Relaxed surfaces of Zn3TeS2 (Cc)

Miller indices refer to the conventional cell with roughly a = 7.0 Å, b = 12.1 Å, c = 7.0 Å, beta = 109.3°. A slab's termination, or an adsorbate's site, needn't be the most stable one. Unless it was free, the lattice is the bulk crystal's, which may come from another functional.

A (010) slab (8 S, 4 Te and 12 Zn atoms), relaxed in r2SCAN:
24
Lattice="6.8827 0 0 -2.2839 6.5019 0 0 0 24.2606" pbc="T T F"
Te -0.025 2.655 6.881
S 2.332 5.829 7.116
Zn 6.599 0.238 7.67
Zn 2.161 3.669 7.768
Zn 3.419 0.197 8.9
S -1.05 5.812 9.099
S 3.531 2.552 9.232
Zn -1.101 3.41 9.161
Zn 0.188 0.241 10.98
S 0.083 2.575 11.084
Te 2.358 5.824 11.077
Zn 2.38 3.203 11.211
Zn -1.061 3.203 13.049
S 3.524 2.575 13.177
Te -1.083 5.824 13.184
Zn 3.63 0.241 13.281
S 0.09 2.552 15.029
Zn 2.341 3.41 15.1
S 2.391 5.812 15.161
Zn -0.022 0.197 15.36
Zn -1.28 3.669 16.492
Zn 3.157 0.238 16.59
S -1.109 5.829 17.145
Te 3.417 2.655 17.38

A (101) slab (24 S, 12 Te and 36 Zn atoms), relaxed in r2SCAN with the first 24 atoms held:
72
Lattice="11.2384 0 0 0 11.945 0 0 0 24.5231" pbc="T T F"
Zn 11.232 6.945 11.112
Zn 5.613 10.973 11.112
Te 1.301 1.026 11.259
S 6.927 0.99 11.264
Zn 5.422 2.813 11.267
Zn 11.042 3.159 11.267
Te 6.92 4.946 11.259
S 1.307 4.982 11.264
S 1.322 8.877 11.261
S 6.942 9.04 11.261
Zn 5.543 7.176 11.42
Zn 11.162 10.741 11.42
Zn 8.42 0.972 13.103
Zn 2.801 5 13.103
Te 9.727 6.999 13.25
Te 4.108 10.919 13.25
S 9.749 2.905 13.252
S 4.129 3.068 13.252
S 4.114 6.963 13.255
Zn 2.61 8.786 13.258
Zn 8.229 9.132 13.258
S 9.734 10.955 13.255
Zn 2.731 1.204 13.411
Zn 8.35 4.769 13.411
Te 6.974 1.038 6.959
Te 1.355 4.935 6.959
S 1.434 1.007 7.209
S 7.053 4.966 7.209
S 7.026 8.893 7.281
S 1.407 9.025 7.281
Zn 6.049 6.917 7.687
Zn 0.429 11.001 7.687
Zn 0.199 2.812 7.825
Zn 5.818 3.161 7.825
Zn 0.259 7.126 7.766
Zn 5.878 10.791 7.766
Zn 2.827 0.974 9.069
Zn 8.446 4.998 9.069
Zn 8.219 1.183 9.282
S 4.091 2.939 9.321
S 9.71 3.034 9.321
Zn 2.599 4.789 9.282
Te 4.063 6.97 9.288
S 9.754 6.961 9.253
Zn 8.236 8.788 9.26
Zn 2.616 9.129 9.26
Te 9.682 10.948 9.288
S 4.134 10.957 9.253
S 1.255 0.993 15.239
S 6.874 4.98 15.239
Zn 5.533 6.958 15.208
S 6.885 8.922 15.189
S 1.266 8.996 15.189
Zn 11.152 10.96 15.208
Te 6.936 0.99 15.255
Zn 11.04 2.856 15.259
Zn 5.421 3.116 15.259
Te 1.317 4.983 15.255
Zn 11.101 7.135 15.494
Zn 5.482 10.782 15.494
Zn 3.065 0.982 16.66
Zn 8.685 4.99 16.66
Zn 8.594 8.846 16.71
Zn 2.975 9.071 16.71
Zn 8.852 1.123 16.93
Zn 3.233 4.85 16.93
S 4.215 2.857 17.231
S 9.834 3.115 17.231
S 9.661 6.94 17.293
S 4.042 10.978 17.293
Te 4.343 7.058 17.572
Te 9.962 10.859 17.572

A (33-1) slab (24 S, 12 Te and 36 Zn atoms), relaxed in r2SCAN with the first 24 atoms held:
72
Lattice="6.8952 0 0 -0.0241 19.4812 0 0 0 24.5278" pbc="T T F"
Zn 6.58 3.247 11.118
Zn 1.944 6.299 11.109
S 6.608 5.621 11.248
S 4.387 2.38 11.274
Te 2.059 8.882 11.259
Zn 4.599 9.546 11.318
Te 4.407 12.129 11.29
Zn 6.868 12.988 11.291
S 6.737 15.362 11.329
S 2.077 18.615 11.279
Zn 4.293 0.017 11.405
Zn 2.015 16.251 11.429
Zn 5.416 16.239 13.108
Zn 0.78 19.29 13.099
Te 0.919 2.392 13.249
S 5.444 18.612 13.238
Zn 3.459 3.056 13.308
Te 3.267 5.639 13.28
Zn 5.728 6.498 13.281
S 5.597 8.872 13.319
S 0.937 12.125 13.269
S 3.223 15.372 13.264
Zn 0.875 9.761 13.418
Zn 3.129 13.008 13.395
Te 4.231 2.507 6.967
Te 6.681 5.769 7.022
S 4.411 12.042 7.234
S 6.582 15.299 7.25
S 1.831 18.699 7.227
S 2.158 8.976 7.303
Zn 3.895 0.068 7.613
Zn 1.567 16.497 7.665
Zn 6.535 3.321 7.756
Zn 6.329 13.115 7.828
Zn 1.978 6.788 7.852
Zn 4.131 9.898 7.911
Zn 3.144 12.755 9.031
Zn 0.876 9.75 9.084
Zn 1.102 0.029 9.283
S 1.004 2.408 9.346
Zn 3.235 3.233 9.309
S 3.292 5.615 9.32
Zn 5.527 6.458 9.297
S 5.596 8.835 9.314
S 0.903 12.103 9.27
Te 3.199 15.339 9.261
Zn 5.732 15.991 9.285
Te 5.535 18.597 9.307
S 2.075 8.85 15.24
Zn 4.323 9.658 15.23
S 4.37 12.055 15.178
Zn 6.633 12.751 15.239
Te 6.696 15.359 15.222
Zn 4.584 0.022 15.288
S 4.473 2.382 15.299
S 6.687 5.652 15.263
Zn 2.319 16.041 15.349
Te 2.11 18.629 15.274
Zn 6.645 3.297 15.439
Zn 2.001 6.476 15.449
Zn 2.869 3.363 16.644
Zn 5.102 6.485 16.695
Zn 0.737 9.788 16.82
Zn 3.158 13.189 16.754
Zn 0.525 0.335 16.878
Zn 5.183 16.598 16.873
S 3.128 5.539 17.248
S 0.872 2.525 17.318
S 3.323 15.38 17.315
S 5.427 18.801 17.325
Te 5.345 8.883 17.537
Te 0.924 12.212 17.557
